Relaxed point defects in Sc2Pt (P-62m)

Each is one defect in a periodic cell, named by the atoms that it adds and removes. Nearby atoms may have rearranged, and its site needn't be the most stable one. Unless it was free, the lattice is the bulk crystal's, which may come from another functional.

One interstitial H atom (HPt6Sc12), relaxed in r2SCAN with the lattice free:
19
Lattice="3.5685 5.9762 0 -3.3913 5.8733 0.0001 0.0001 0 8.9377" pbc="T T T"
Sc 2.156 8.405 0.038
Sc 0.89 1.539 2.223
Pt 0.061 3.99 2.223
Sc 1.775 5.966 2.223
Pt 0.067 7.909 2.224
Sc 1.05 10.321 2.224
Sc 2.156 8.405 4.409
Pt 0.182 11.823 4.45
Sc -0.55 5.894 4.46
Sc -1.276 9.391 4.46
Sc 0.807 1.583 6.692
Pt 0.132 4.123 6.692
Sc 1.779 6.06 6.692
Pt -0.084 7.914 6.692
H 2.26 8.224 6.692
Sc 1.07 10.285 6.692
Sc -0.55 5.894 8.925
Sc -1.276 9.39 8.925
Pt 0.182 11.823 8.935
